Relaxed structures: P6322 CaTa4O11(11-20) on Fdd2 Sr3P4(110)

1 cell of CaTa4O11(11-20) on 2 of Sr3P4(110), with [1-100] along [1-10]; the film is strained by +4.6% and −4.9% in the plane and −0.4% along its normal. The learned potential PET-MAD placed the film on the substrate, for up to three pairs of terminations. DFT then relaxed up to 6 Å on each side of the interface, with the rest of the substrate held and the rest of the film rigid, and the same atoms of each slab alone.

The interface (12 Ca, 132 O, 64 P, 48 Sr and 48 Ta atoms), relaxed in r2SCAN+rVV10:
304
Lattice="0 11.2349 0 -11.6741 0 0 0 0 56" pbc="T T F"
P -10.456 2.711 7.466
P -4.619 2.711 7.466
Sr -11.626 0.093 8.244
Sr -5.789 0.093 8.244
Sr -10.251 5.525 8.279
Sr -4.414 5.525 8.279
P -10.193 8.572 9.017
P -4.356 8.572 9.017
P -6 3.039 9.137
P -0.162 3.039 9.137
P -8.842 10.353 9.051
P -3.005 10.353 9.051
Sr -8.827 2.288 9.967
Sr -2.99 2.288 9.967
Sr -7.313 8.088 10.225
Sr -1.476 8.088 10.225
P -8.745 5.511 10.83
P -2.908 5.511 10.83
P -10.227 7.202 10.871
P -4.39 7.202 10.871
P -5.862 1.627 10.975
P -0.025 1.627 10.975
Sr -11.662 4.585 11.864
Sr -5.825 4.585 11.864
Sr -10.193 10.211 11.878
Sr -4.356 10.211 11.878
P -10.243 1.933 12.651
P -4.406 1.933 12.651
P -7.352 9.467 12.931
P -1.515 9.467 12.931
Sr -7.288 1.211 13.645
Sr -1.451 1.211 13.645
Sr -8.748 6.787 13.695
Sr -2.911 6.787 13.695
P -7.306 4.193 14.649
P -1.469 4.193 14.649
P -5.892 5.913 14.629
P -0.055 5.913 14.629
P -8.765 9.78 14.624
P -2.928 9.78 14.624
Sr -10.237 3.446 15.525
Sr -4.4 3.446 15.525
Sr -5.859 9.064 15.525
Sr -0.022 9.064 15.525
P -5.892 0.98 16.422
P -0.055 0.98 16.422
P -7.306 2.7 16.402
P -1.469 2.7 16.402
P -8.765 8.348 16.427
P -2.928 8.348 16.427
Sr -8.748 0.106 17.355
Sr -2.911 0.106 17.355
Sr -7.288 5.682 17.405
Sr -1.451 5.682 17.405
P -7.352 8.661 18.119
P -1.515 8.661 18.119
P -10.27 4.935 18.443
P -4.433 4.935 18.443
Sr -11.666 2.255 19.207
Sr -5.829 2.255 19.207
Sr -10.207 7.914 19.157
Sr -4.37 7.914 19.157
P -8.811 1.381 20.14
P -2.974 1.381 20.14
P -5.847 5.248 20.135
P -0.009 5.248 20.135
P -10.224 10.896 20.16
P -4.387 10.896 20.16
Sr -8.777 4.532 21.037
Sr -2.94 4.532 21.037
Sr -7.318 10.149 21.037
Sr -1.481 10.149 21.037
P -5.847 3.816 21.939
P -0.009 3.816 21.939
P -8.811 7.682 21.933
P -2.974 7.682 21.933
P -10.224 9.403 21.913
P -4.387 9.403 21.913
Sr -10.207 1.15 22.917
Sr -4.37 1.15 22.917
Sr -11.666 6.809 22.867
Sr -5.829 6.809 22.867
P -10.264 4.133 23.617
P -4.431 4.125 23.623
P -7.37 0.467 23.911
P -1.54 0.465 24.072
Sr -7.391 3.469 24.66
Sr -8.746 9.013 24.708
Sr -2.913 8.976 24.691
Sr -1.307 3.447 24.827
P -8.839 0.753 25.589
P -1.377 6.421 25.645
P -0.058 8.169 25.634
P -7.375 6.459 25.651
P -5.833 8.124 25.703
P -2.883 0.916 25.786
Sr -4.463 5.568 26.241
Sr -5.772 0.115 26.469
Sr -0.093 11.112 26.712
P -2.898 10.377 27.252
P -1.644 5.205 27.444
Sr -10.237 6.278 27.353
P -8.909 10.593 27.429
P -6.063 3.352 27.521
P -7.388 5.133 27.466
P -11.667 3.587 27.941
Sr -8.796 2.402 28.092
Sr -6.928 7.979 28.58
P -7.272 10.897 28.796
Sr -3.483 3.095 28.965
P -3.644 11.13 29.108
O -9.431 8.02 29.177
O -11.408 6.37 29.879
O -0.946 8.904 29.978
Sr -2.411 6.73 30.134
O -0.733 0.394 30.151
O -9.189 3.929 30.245
Ta -11.335 4.446 30.299
Ta -10.837 8.229 30.31
O -4.271 5.182 30.419
O -5.247 7.802 30.386
O -9.041 1.396 30.487
O -1.492 4.359 30.549
Ta -2.135 10.317 30.849
Ta -10.757 0.78 30.927
O -10.278 10.113 31.139
O -4.334 2.68 31.308
O -11.358 2.648 31.437
Ta -7.982 2.982 31.353
O -5.426 10.378 31.509
Ca -7.749 10.528 31.505
O -6.756 1.454 31.688
O -6.712 4.301 31.839
O -3.061 8.78 31.827
O -3 0.476 31.932
Ca -2.069 2.595 31.898
Ta -5.014 8.47 32.029
Ta -4.802 4.663 32.054
O -10.667 7.674 32.077
Ta -4.92 0.94 32.18
O -10.749 4.993 32.203
O -6.859 8.528 32.715
O -0.906 10.114 32.657
O -4.855 6.531 32.804
O -10.649 0.864 32.869
O -3.078 4.441 32.896
O -8.806 3.038 33.007
Ta -10.783 2.969 33.417
O -8.968 9.741 33.405
Ta -10.864 10.097 33.452
O -0.927 3.368 33.64
Ta -10.766 6.425 33.592
O -4.96 2.216 33.686
O -1.014 6.248 33.683
O -8.913 6.838 33.841
O -4.881 11.025 33.778
O -4.556 8.46 34.327
Ca -2.119 8.484 34.326
O -5.356 4.694 34.386
O -11.248 8.391 34.385
Ta -7.854 8.42 34.369
O -10.32 4.632 34.477
Ca -7.76 4.772 34.533
Ta -2.091 4.804 34.501
O -10.738 2.179 35.12
O -6.824 6.906 35.103
O -3.016 6.342 35.173
Ta -4.952 6.571 35.16
O -10.883 10.835 35.154
Ta -4.94 2.857 35.44
O -3.106 3.396 35.435
O -6.821 9.76 35.352
Ta -4.96 10.251 35.441
O -6.808 3.046 35.869
O -10.787 6.556 35.883
O -3.092 10.067 35.87
O -4.952 0.939 36.034
O -0.965 4.454 36.036
O -8.941 8.663 36.03
O -8.943 4.101 36.512
Ta -10.786 4.636 36.475
Ta -10.792 8.473 36.475
O -0.958 9.012 36.515
Ta -10.787 0.939 36.684
O -1.008 0.648 36.839
O -8.891 1.229 36.841
O -5.006 5.292 36.774
O -4.893 7.819 36.773
O -11.174 2.824 37.499
Ta -7.869 2.78 37.495
O -4.566 2.829 37.502
Ca -2.032 2.811 37.502
O -10.404 10.289 37.5
Ca -7.872 10.302 37.504
O -5.336 10.283 37.502
Ta -2.032 10.336 37.498
O -3.063 0.633 38.172
O -6.836 1.251 38.175
O -10.784 5.29 38.231
O -10.786 7.825 38.235
Ta -4.952 0.937 38.322
O -6.797 4.096 38.501
Ta -4.96 4.633 38.531
Ta -4.94 8.475 38.53
O -3.107 9.02 38.5
O -10.787 0.939 38.973
O -3.092 4.449 38.96
O -6.808 8.663 38.959
O -8.941 3.046 39.12
O -4.952 6.556 39.125
O -0.965 10.071 39.126
Ta -10.792 2.855 39.565
O -0.958 3.395 39.605
O -8.943 9.719 39.602
Ta -10.786 10.254 39.565
Ta -10.787 6.556 39.775
O -4.893 2.201 39.864
O -1.008 6.265 39.93
O -8.891 6.846 39.931
O -5.006 10.909 39.864
O -10.404 4.671 40.59
Ca -7.872 4.685 40.594
O -5.336 4.666 40.593
Ta -2.032 4.719 40.588
O -11.174 8.442 40.59
Ta -7.869 8.398 40.586
O -4.566 8.446 40.592
Ca -2.032 8.428 40.593
O -10.786 2.207 41.325
O -3.063 6.25 41.262
O -6.836 6.869 41.266
O -10.784 10.908 41.322
Ta -4.952 6.554 41.412
Ta -4.94 2.857 41.621
O -3.107 3.402 41.59
O -6.797 9.713 41.591
Ta -4.96 10.251 41.621
O -6.808 3.046 42.05
O -10.787 6.556 42.064
O -3.092 10.067 42.051
O -4.952 0.939 42.215
O -0.965 4.454 42.216
O -8.941 8.663 42.211
O -8.943 4.101 42.692
Ta -10.786 4.636 42.655
Ta -10.792 8.473 42.655
O -0.958 9.012 42.695
Ta -10.787 0.939 42.865
O -1.028 0.621 42.971
O -8.87 1.256 42.973
O -4.923 5.258 42.952
O -4.973 7.852 42.952
Ca -1.905 2.726 43.572
Ca -8.001 10.379 43.578
O -11.209 2.692 43.74
Ta -7.939 2.778 43.712
O -4.496 2.813 43.673
O -5.404 10.296 43.675
Ta -1.96 10.335 43.716
O -10.369 10.422 43.741
O -3.066 0.631 44.331
O -6.829 1.253 44.338
O -11.023 5.354 44.341
O -10.549 7.757 44.342
Ta -4.95 0.936 44.479
O -6.759 4.098 44.686
Ta -4.947 4.493 44.654
Ta -4.95 8.615 44.654
O -3.138 9.009 44.683
O -2.936 4.343 45.218
O -4.957 6.554 45.156
O -6.957 8.767 45.217
O -8.955 3.027 45.297
O -0.955 10.097 45.308
Ta -10.783 6.552 45.922
O -4.942 2.248 45.993
O -4.944 10.854 45.987
O -10.79 0.941 46.057
Ta -10.515 2.828 46.45
O -0.973 6.089 46.549
O -8.924 7.026 46.547
Ta -11.062 10.28 46.458
O -5.199 4.69 46.689
O -10.239 4.89 46.733
O -11.33 8.221 46.719
O -4.68 8.418 46.685
O -0.787 3.349 46.764
O -9.108 9.771 46.766
Ta -2.13 4.616 46.881
Ta -7.766 8.497 46.879
Ta -4.951 6.555 47.12
Ca -7.99 4.524 47.177
Ca -1.916 8.553 47.165
Ta -4.931 2.739 47.816
O -3.22 6.252 47.79
O -6.675 6.86 47.796
Ta -4.957 10.37 47.813
O -9.557 2.708 47.918
O -0.324 10.44 47.926
O -3.236 3.58 48.147
O -6.652 9.532 48.144
O -4.944 0.936 48.471
O -6.458 3.396 48.487
O -3.431 9.708 48.48

The strained slab of P6322 CaTa4O11(11-20) alone (12 Ca, 132 O and 48 Ta atoms), relaxed in r2SCAN+rVV10:
192
Lattice="0 11.2349 0 -11.6741 0 0 0 0 32" pbc="T T F"
O -10.823 6.595 6.591
O -0.746 4.178 6.672
O -9.242 9.016 6.673
O -9.116 3.962 6.956
O -0.874 9.226 6.96
Ta -10.84 4.796 7.248
Ta -10.821 8.394 7.248
O -0.896 0.681 7.294
O -9.095 1.274 7.287
O -4.277 5.252 7.321
O -5.682 7.914 7.319
Ta -10.832 0.978 7.929
Ca -2.161 2.946 8.059
Ca -7.839 10.25 8.073
Ta -8.031 2.918 8.21
Ta -1.959 10.268 8.215
O -3.175 0.493 8.441
O -4.436 2.72 8.381
O -11.091 2.845 8.363
O -10.569 10.345 8.364
O -5.558 10.456 8.382
O -6.824 1.448 8.451
O -6.774 4.236 8.577
O -3.206 8.943 8.607
Ta -4.84 4.734 8.863
Ta -5.147 8.451 8.865
Ta -4.998 0.974 9.124
O -10.825 5.295 9.052
O -10.837 7.894 9.052
O -3.071 4.556 9.701
O -4.993 6.59 9.749
O -6.924 8.614 9.693
O -10.825 0.979 9.883
O -8.849 3.08 9.873
O -1.135 10.125 9.877
Ta -10.841 3.022 10.398
O -0.982 3.398 10.362
O -9.001 9.794 10.359
Ta -10.818 10.168 10.399
Ta -10.833 6.595 10.575
O -5.277 2.162 10.682
O -1.031 6.273 10.728
O -8.96 6.914 10.731
O -4.712 11.023 10.684
O -5.39 4.714 11.328
Ta -2.148 4.753 11.342
Ta -7.84 8.433 11.34
O -4.604 8.471 11.327
O -10.377 4.713 11.353
Ca -7.79 4.772 11.449
Ca -2.205 8.419 11.439
O -11.288 8.477 11.351
O -10.818 2.276 12.098
O -3.088 6.277 12.078
Ta -4.995 6.591 12.07
O -6.902 6.911 12.081
O -10.841 10.915 12.097
O -3.114 3.334 12.283
O -6.876 9.852 12.281
Ta -4.985 2.894 12.374
Ta -5.005 10.288 12.375
O -6.853 3.083 12.803
O -10.831 6.594 12.817
O -3.137 10.104 12.804
O -4.996 0.976 12.969
O -1.009 4.491 12.97
O -8.986 8.7 12.964
O -8.988 4.138 13.446
Ta -10.83 4.674 13.409
Ta -10.836 8.51 13.409
O -1.002 9.049 13.449
Ta -10.831 0.976 13.618
O -5.05 5.329 13.708
O -4.937 7.856 13.707
O -1.052 0.685 13.773
O -8.935 1.266 13.775
Ta -7.913 2.817 14.429
Ca -2.076 2.848 14.436
O -11.218 2.862 14.434
O -4.61 2.866 14.436
O -10.448 10.326 14.434
Ca -7.917 10.339 14.438
O -5.38 10.32 14.436
Ta -2.077 10.373 14.432
O -3.108 0.67 15.106
O -6.88 1.288 15.109
O -10.828 5.327 15.165
O -10.831 7.862 15.169
Ta -4.996 0.974 15.256
O -6.841 4.133 15.435
O -3.151 9.057 15.434
Ta -5.005 4.671 15.465
Ta -4.985 8.512 15.464
O -10.831 0.976 15.907
O -3.137 4.487 15.894
O -6.853 8.7 15.893
O -8.986 3.083 16.054
O -4.996 6.593 16.059
O -1.009 10.108 16.06
Ta -10.836 2.892 16.499
O -1.002 3.432 16.539
O -8.988 9.756 16.536
Ta -10.83 10.291 16.499
Ta -10.831 6.593 16.709
O -4.937 2.238 16.798
O -5.05 10.946 16.798
O -1.052 6.303 16.864
O -8.935 6.883 16.865
O -10.448 4.709 17.524
Ca -7.917 4.722 17.528
O -5.38 4.703 17.526
Ta -2.077 4.756 17.522
Ta -7.913 8.435 17.52
O -11.218 8.479 17.524
O -4.61 8.483 17.526
Ca -2.076 8.466 17.526
O -3.108 6.288 18.196
O -6.88 6.906 18.2
O -10.831 2.245 18.259
Ta -4.996 6.591 18.346
O -10.828 10.945 18.256
O -3.151 3.439 18.524
O -6.841 9.751 18.525
Ta -4.985 2.894 18.555
Ta -5.005 10.288 18.555
O -6.853 3.083 18.984
O -10.831 6.594 18.998
O -3.137 10.104 18.985
O -4.996 0.976 19.149
O -8.986 8.7 19.145
O -1.009 4.491 19.15
O -8.988 4.138 19.627
Ta -10.83 4.674 19.59
Ta -10.836 8.51 19.589
O -1.002 9.049 19.629
Ta -10.831 0.976 19.799
O -1.073 0.659 19.905
O -8.914 1.293 19.907
O -4.968 5.295 19.886
O -5.018 7.889 19.886
Ca -1.95 2.763 20.506
Ca -8.045 10.416 20.512
Ta -7.984 2.815 20.646
O -4.54 2.85 20.607
O -5.448 10.333 20.609
O -11.253 2.73 20.675
Ta -2.004 10.373 20.65
O -10.414 10.459 20.675
O -3.11 0.668 21.265
O -6.873 1.29 21.272
O -11.067 5.391 21.275
O -10.593 7.794 21.276
Ta -4.994 0.973 21.413
O -6.803 4.136 21.62
Ta -4.991 4.53 21.588
Ta -4.995 8.652 21.588
O -3.182 9.046 21.617
O -5.001 6.591 22.09
O -9 3.064 22.231
O -2.98 4.38 22.152
O -7.002 8.805 22.151
O -1 10.134 22.242
O -4.986 2.285 22.927
Ta -10.828 6.589 22.856
O -4.988 10.891 22.921
O -10.835 0.978 22.991
Ta -10.559 2.865 23.385
Ta -11.106 10.318 23.392
O -1.018 6.126 23.483
O -8.969 7.063 23.481
O -5.244 4.728 23.623
O -4.725 8.455 23.619
O -0.831 3.387 23.699
O -10.284 4.927 23.667
O -11.375 8.258 23.653
O -9.153 9.809 23.7
Ta -2.175 4.654 23.815
Ta -7.81 8.534 23.813
Ca -8.034 4.561 24.111
Ta -4.995 6.592 24.055
Ca -1.96 8.59 24.099
O -3.265 6.289 24.724
O -6.72 6.897 24.73
Ta -5.002 10.407 24.748
Ta -4.975 2.776 24.75
O -9.601 2.746 24.852
O -0.369 10.477 24.86
O -3.281 3.617 25.081
O -6.697 9.569 25.078
O -4.988 0.973 25.405
O -6.502 3.433 25.421
O -3.476 9.745 25.415

The interface (12 Ca, 132 O, 64 P, 48 Sr and 48 Ta atoms), relaxed in r2SCAN+rVV10:
304
Lattice="0 11.2349 0 -11.6741 0 0 0 0 56" pbc="T T F"
P -10.456 2.711 7.454
P -4.619 2.711 7.454
Sr -11.626 0.093 8.232
Sr -5.789 0.093 8.232
Sr -10.251 5.525 8.266
Sr -4.414 5.525 8.266
P -10.193 8.572 9.005
P -4.356 8.572 9.005
P -8.842 10.353 9.039
P -3.005 10.353 9.039
P -6 3.039 9.125
P -0.162 3.039 9.125
Sr -8.827 2.288 9.954
Sr -2.99 2.288 9.954
Sr -7.313 8.088 10.212
Sr -1.476 8.088 10.212
P -8.745 5.511 10.817
P -2.908 5.511 10.817
P -10.227 7.202 10.858
P -4.39 7.202 10.858
P -5.862 1.627 10.963
P -0.025 1.627 10.963
Sr -11.662 4.585 11.852
Sr -5.825 4.585 11.852
Sr -10.193 10.211 11.866
Sr -4.356 10.211 11.866
P -10.243 1.933 12.639
P -4.406 1.933 12.639
P -7.352 9.467 12.919
P -1.515 9.467 12.919
Sr -7.288 1.211 13.633
Sr -1.451 1.211 13.633
Sr -8.748 6.787 13.683
Sr -2.911 6.787 13.683
P -7.306 4.193 14.636
P -1.469 4.193 14.636
P -5.892 5.913 14.616
P -0.055 5.913 14.616
P -8.765 9.78 14.611
P -2.928 9.78 14.611
Sr -10.237 3.446 15.513
Sr -4.4 3.446 15.513
Sr -5.859 9.064 15.513
Sr -0.022 9.064 15.513
P -5.892 0.98 16.409
P -0.055 0.98 16.409
P -7.306 2.7 16.39
P -1.469 2.7 16.39
P -8.765 8.348 16.415
P -2.928 8.348 16.415
Sr -8.748 0.106 17.343
Sr -2.911 0.106 17.343
Sr -7.288 5.682 17.393
Sr -1.451 5.682 17.393
P -7.352 8.661 18.107
P -1.515 8.661 18.107
P -10.27 4.935 18.431
P -4.433 4.935 18.431
Sr -10.207 7.914 19.144
Sr -4.37 7.914 19.144
Sr -11.666 2.255 19.195
Sr -5.829 2.255 19.195
P -8.811 1.381 20.128
P -2.974 1.381 20.128
P -5.847 5.248 20.123
P -0.009 5.248 20.123
P -10.224 10.896 20.148
P -4.387 10.896 20.148
Sr -8.777 4.532 21.024
Sr -2.94 4.532 21.024
Sr -7.318 10.149 21.024
Sr -1.481 10.149 21.024
P -5.847 3.816 21.926
P -0.009 3.816 21.926
P -8.811 7.682 21.921
P -2.974 7.682 21.921
P -10.224 9.403 21.901
P -4.387 9.403 21.901
Sr -10.207 1.15 22.905
Sr -4.37 1.15 22.905
Sr -11.666 6.809 22.854
Sr -5.829 6.809 22.854
P -10.246 4.142 23.622
P -4.458 4.143 23.634
P -7.282 0.367 23.809
P -1.501 0.436 23.825
Sr -7.306 3.32 24.707
Sr -1.414 3.383 24.697
Sr -8.694 8.909 24.711
Sr -2.876 8.998 24.673
P -8.759 0.704 25.449
P -2.882 0.817 25.564
P -1.526 6.347 25.65
P -0.047 8.029 25.648
P -5.848 7.927 25.918
P -7.328 6.274 26.117
Sr -11.658 11.038 26.325
Sr -5.798 11.13 26.396
Sr -4.43 5.305 26.529
Sr -10.294 5.574 26.494
P -8.751 10.681 27.265
P -2.995 10.718 27.387
P -0.131 3.303 27.544
P -1.529 5.006 27.484
P -5.94 2.843 27.559
P -7.201 4.739 27.813
Sr -2.713 7.805 28.343
Sr -9.273 2.145 28.351
Sr -2.712 2.226 28.566
Sr -7.697 8.223 28.746
P -1.305 10.352 28.735
O -4.528 6.213 28.928
P -7.281 11.013 28.881
Ta -6.285 1.853 30
O -7.936 2.619 30.148
Ta -5.901 5.785 30.066
O -10.331 0.962 30.246
O -7.798 6.215 30.25
O -4.279 1.961 30.406
O -1.867 7.444 30.516
O -5.779 3.999 30.585
O -11.287 9.539 30.582
O -10.181 6.971 30.671
Ta -0.171 0.172 30.846
O -5.89 7.883 30.802
O -1.834 1.184 30.874
O -6.067 0.074 31.034
O -1.979 3.749 31
O -10.089 4.36 31.083
Ta -0.143 7.827 31.079
Ta -0.203 4.002 31.596
Ta -8.924 5.883 31.793
Ta -3.14 2.122 31.913
Ca -9.004 2.188 32.033
O -5.388 5.859 32.028
Ca -2.97 5.931 32.035
O -0.557 5.867 32.044
O -11.471 2.191 32.098
O -6.39 2.2 32.109
O -7.844 4.431 32.468
O -4 3.732 32.659
Ta -5.969 7.805 32.682
O -0.268 10.876 32.73
Ta -5.924 4.017 32.817
O -7.814 7.26 32.758
Ta -6.011 0.349 32.866
O -4.106 0.744 32.89
O -0.146 8.218 32.892
O -6.035 9.646 33.154
O -7.869 0.478 33.425
O -4.147 7.647 33.388
O -9.961 6.126 33.475
O -2.059 1.959 33.622
O -0.203 4.054 33.558
O -10.021 1.563 34.116
Ta -0.225 2.033 34.102
Ta -0.125 6.087 34.102
O -2.009 6.473 34.101
Ta -0.164 9.684 34.284
O -5.961 2.784 34.379
O -6.016 5.263 34.363
O -9.946 9.949 34.411
O -2.037 9.318 34.452
O -5.628 0.234 35.023
Ca -8.819 7.786 35.02
O -6.367 7.818 35.012
Ta -8.904 0.259 35.059
Ca -3.132 0.274 35.064
O -0.593 0.298 35.091
O -11.381 7.77 35.124
Ta -3.128 7.809 35.052
O -4.114 9.345 35.746
O -7.887 9.963 35.75
O -0.161 2.767 35.806
O -0.163 5.302 35.809
Ta -6.003 9.649 35.896
O -7.848 1.573 36.075
Ta -6.011 2.111 36.105
Ta -5.991 5.952 36.105
O -4.158 6.497 36.074
O -4.143 1.927 36.535
O -7.859 6.141 36.533
O -0.163 9.651 36.548
O -9.992 0.523 36.695
O -6.003 4.033 36.699
O -2.015 7.548 36.7
Ta -0.168 0.333 37.139
Ta -0.162 7.731 37.139
O -2.009 0.872 37.179
O -9.994 7.196 37.176
Ta -0.163 4.033 37.349
O -6.056 8.386 37.438
O -5.944 10.914 37.438
O -2.058 3.743 37.504
O -9.942 4.324 37.505
O -11.455 2.149 38.164
O -6.387 2.143 38.167
Ca -8.923 2.162 38.168
Ta -3.083 2.196 38.163
Ta -8.92 5.875 38.16
O -5.617 5.924 38.167
Ca -3.083 5.906 38.167
O -0.55 5.919 38.164
O -4.114 3.728 38.837
O -7.887 4.346 38.84
O -0.161 8.385 38.896
O -0.163 10.92 38.9
Ta -6.003 4.031 38.986
Ta -5.991 0.335 39.195
O -4.158 0.88 39.165
O -7.848 7.191 39.165
Ta -6.011 7.728 39.196
O -7.859 0.523 39.624
O -0.163 4.034 39.638
O -4.143 7.544 39.625
O -2.015 1.931 39.791
O -9.992 6.141 39.785
O -6.003 9.651 39.789
Ta -0.162 2.114 40.23
Ta -0.168 5.95 40.23
O -9.994 1.579 40.267
O -2.009 6.489 40.27
Ta -0.163 9.651 40.439
O -6.056 2.769 40.529
O -5.944 5.296 40.528
O -2.058 9.36 40.594
O -9.942 9.941 40.596
Ta -8.92 0.258 41.25
O -5.617 0.306 41.257
Ca -3.083 0.288 41.257
O -0.55 0.302 41.254
O -11.455 7.766 41.254
Ca -8.923 7.78 41.258
O -6.387 7.76 41.257
Ta -3.083 7.814 41.253
O -4.114 9.345 41.927
O -7.887 9.963 41.93
O -0.161 2.767 41.986
O -0.163 5.302 41.99
Ta -6.003 9.649 42.077
O -7.848 1.573 42.256
Ta -6.011 2.111 42.286
Ta -5.991 5.952 42.285
O -4.158 6.497 42.255
O -4.143 1.927 42.715
O -7.859 6.141 42.714
O -0.163 9.651 42.728
O -9.992 0.658 42.808
O -2.021 7.429 42.814
O -6.003 4.033 42.88
Ta -0.116 0.354 43.324
Ta -0.209 7.661 43.326
O -1.96 0.814 43.448
O -10.027 7.245 43.432
Ta -0.162 4.017 43.54
O -2.08 3.757 43.594
O -9.923 4.307 43.593
O -6.055 8.357 43.679
O -5.944 10.933 43.678
Ca -8.889 2.273 44.198
Ca -3.119 5.781 44.186
O -6.43 2.089 44.303
Ta -3.058 2.257 44.318
Ta -8.934 5.799 44.314
O -5.581 5.968 44.314
O -11.401 2.236 44.432
O -0.603 5.837 44.427
O -0.729 8.502 44.926
O -11.232 10.786 44.935
O -4.146 3.705 45.023
O -7.858 4.348 45.032
O -4.047 0.82 45.296
O -7.944 7.225 45.307
Ta -5.894 0.553 45.384
Ta -6.1 7.511 45.38
Ta -6.002 4.019 45.599
O -7.982 0.48 45.775
O -4.008 7.538 45.794
O -1.963 2.022 45.916
O -10.055 6.054 45.888
O -5.985 9.644 45.932
Ta -0.152 9.64 46.375
O -0.158 4.032 46.451
O -6.109 2.477 46.638
O -5.901 5.534 46.657
Ta -0.323 2.159 46.956
Ta -11.661 5.895 46.961
O -2.135 9.418 47.008
O -9.856 9.856 47.033
O -0.608 0.077 47.213
O -11.399 7.969 47.222
Ta -8.882 0.144 47.321
Ca -2.928 0.532 47.325
Ta -3.106 7.897 47.332
O -10.029 1.598 47.429
Ca -9.066 7.467 47.366
O -5.169 0.083 47.459
O -1.947 6.452 47.473
O -6.81 7.978 47.453
Ta -5.995 9.644 47.847
O -10.732 5.76 48.445
O -1.171 2.324 48.478
O -4.383 8.714 48.531
O -7.606 10.581 48.532
